Computed properties of Au6PNbS8 (P-4m2)

Au6PNbS8 was built from Ag6TaNbS8 (P-4m2; itself a constructed crystal) by replacing Ta by P, then replacing Ag by Au.

Structure relaxed by HSE06 in the program VASP. Also run on that structure: TASK (VASP). Relaxed separately: r2SCAN (VASP) and the machine-learned potential SevenNet-l3i5.

Computing times, on virtual CPUs of a shared Intel Xeon server
Method | k-points | One run
HSE06 (VASP) | 2×2×3 | 12 min on 16 CPUs
r2SCAN (VASP) | 4×4×6 | 4.3 min on 16 CPUs
TASK (VASP) | 4×4×6 | 2.9 min on 6 CPUs
SevenNet-l3i5 | n/a | under 1 s on 1 CPU
One run is the wall time to compute the 16-atom cell from scratch, at fixed geometry with those k-points, plus any analysis of its bands, orbitals and charges, which differs between methods. Semilocal runs correct the energies, forces and stresses of HSE06 (VASP) for a coarse k-mesh, and a single run's time leaves them out.

A machine-learned potential finds that this structure, once disturbed, distorts and gains at least 109 meV per atom. The formation energy's elemental references include orthorhombic P and the S8 molecule. TASK is a meta-GGA for band gaps, whose exchange depends strongly on the kinetic energy density, with LDA correlation. The HSE06 k-mesh is coarse, which can put its gap about 0.05 eV off.

The crystal is tetragonal (P-4m2). Its primitive cell in fractional coordinates:
a, b, c = 8.69, 8.69, 6.087 Å; α, β, γ = 90°, 90°, 90°
S 0 0.2199 0.272
S 0.2199 0 0.728
S 0 0.7801 0.272
S 0.7801 0 0.728
S 0.5 0.3033 0.3138
S 0.3033 0.5 0.6862
S 0.5 0.6967 0.3138
S 0.6967 0.5 0.6862
Nb 0 0 0.5
Au 0 0 0
Au 0.5 0.5 0
Au 0.7675 0.2325 0.5
Au 0.2325 0.2325 0.5
Au 0.2325 0.7675 0.5
Au 0.7675 0.7675 0.5
P 0.5 0.5 0.5

At 0 K, SevenNet-l3i5 finds it unstable, with imaginary vibration at the zone centre (down to 79i cm⁻¹).

Method | Band gap (eV) | Formation energy (eV/atom) | Volume per atom (Å³)
HSE06 | 1.04 | −0.165 | 28.73
r2SCAN | 0.29 | −0.130 | 28.32
SevenNet-l3i5 | n/a | −0.153 | 30.02
TASK | 0.61 | n/a | n/a

In HSE06 the gap is indirect; the conduction edge is mainly Au s and S s. PBEsol in the program VASP disagrees on the band gap, giving 0.00 eV.